Relaxed structures from a DFT study of the aqueous cleavage of the Si-Si bond of Si(SiH3)F2-SiH3 (a cluster model of silicon) by OH⁻ with N(CH3)4⁺; 3 further explicit waters, its parts already together

They can include metastable forms and fragments. Learned potentials proposed many of the starting structures.

The products' complex (4 C, 2 F, 25 H, 1 N, 4 O and 3 Si atoms, singlet), relaxed in B3LYP-D4 in a continuum of water:
39
pbc="F F F"
F -0.454 0.601 1.061
Si 0.996 0.758 1.962
F 2.471 0.911 2.912
Si 1.936 2.274 0.43
Si -2.332 3.008 0.606
O -1.075 -2.349 2.541
C 0.365 -1.776 -3.754
N 0.338 -1.358 -2.315
C -0.257 -2.457 -1.486
C 1.736 -1.083 -1.847
C -0.493 -0.118 -2.168
O 1.237 -0.909 1.818
O -2.259 -0.061 3.749
O 0.081 1.289 3.284
H 3.284 1.817 -0.02
H 1.135 2.512 -0.803
H 2.146 3.607 1.068
H -2.143 2.291 -0.676
H -2.942 2.113 1.617
H -3.257 4.149 0.373
H -0.244 -1.912 2.25
H 0.97 -2.687 -3.843
H -0.664 -1.966 -4.08
H 0.808 -0.964 -4.344
H 0.364 -3.354 -1.599
H -1.275 -2.649 -1.844
H -0.274 -2.133 -0.439
H 2.145 -0.256 -2.438
H 2.335 -1.99 -1.99
H 1.7 -0.818 -0.785
H -0.497 0.174 -1.112
H -1.51 -0.342 -2.511
H -0.048 0.672 -2.783
H -1.441 0.475 3.601
H -1.042 3.545 1.097
H 2.041 -1.218 2.262
H -2.922 0.348 3.173
H -1.576 -1.618 2.965
H 0.613 1.476 4.072

An intermediate (4 C, 2 F, 25 H, 1 N, 4 O and 3 Si atoms, singlet), relaxed in B3LYP-D4 in a continuum of water:
39
pbc="F F F"
F 0.463 -1.602 -2.132
Si 1.526 -2.073 -0.715
F 2.59 -2.523 0.6
Si 1.967 -4.039 -1.94
Si 2.841 -0.139 -1.055
O -2.952 0.657 -1.588
C -0.548 2.949 2.491
N -0.481 1.617 1.808
C -0.176 1.816 0.354
C -1.796 0.913 1.952
C 0.6 0.786 2.435
O -2.427 -1.798 -0.472
O -0.626 0.67 -3.014
O 0.214 -2.053 0.326
H 2.668 -3.726 -3.221
H 0.704 -4.737 -2.324
H 2.813 -5.051 -1.24
H 2.235 0.906 -1.929
H 3.212 0.535 0.224
H 4.133 -0.522 -1.703
H -2.894 1.311 -0.874
H -1.345 3.54 2.024
H -0.767 2.785 3.553
H 0.42 3.45 2.374
H -0.968 2.433 -0.087
H 0.794 2.318 0.267
H -0.149 0.836 -0.132
H -1.727 -0.061 1.455
H -2.573 1.528 1.481
H -2.006 0.784 3.02
H 0.64 -0.177 1.914
H 0.357 0.644 3.494
H 1.552 1.319 2.327
H -2.651 -0.924 -0.879
H -2.108 0.758 -2.097
H -0.186 -0.147 -2.68
H -0.008 1.385 -2.799
H -0.674 -1.913 -0.075
H -2.665 -2.453 -1.145

The reactants' complex (4 C, 2 F, 25 H, 1 N, 4 O and 3 Si atoms, singlet), relaxed in B3LYP-D4 in a continuum of water:
39
pbc="F F F"
F 1.412 3.139 -0.438
Si -0.044 2.748 -1.116
F -0.448 4.214 -1.717
Si 0.497 1.255 -2.846
Si -1.408 2.192 0.716
O -2.327 -2.169 1.236
C 1.047 -1.349 2.525
N 1.907 -1.154 1.312
C 3.046 -2.13 1.341
C 2.449 0.243 1.308
C 1.089 -1.38 0.078
O -3.753 0.088 -1.718
O -2.282 2.233 -2.273
O -2.263 -1.909 -1.347
H -0.316 0.021 -2.731
H 0.241 1.899 -4.16
H 1.935 0.879 -2.775
H -1.795 0.764 0.628
H -0.672 2.399 1.993
H -2.627 3.039 0.726
H -1.889 -1.383 1.592
H 0.218 -0.633 2.48
H 1.658 -1.173 3.417
H 0.663 -2.376 2.518
H 2.633 -3.145 1.339
H 3.63 -1.956 2.252
H 3.665 -1.966 0.452
H 3.042 0.386 0.396
H 3.075 0.377 2.198
H 1.608 0.943 1.329
H 0.254 -0.671 0.078
H 0.707 -2.407 0.094
H 1.729 -1.222 -0.798
H -3.119 -0.744 -1.558
H -4.198 0.236 -0.871
H -2.843 1.43 -2.054
H -2.878 2.994 -2.205
H -2.272 -2.056 0.22
H -1.37 -1.657 -1.621
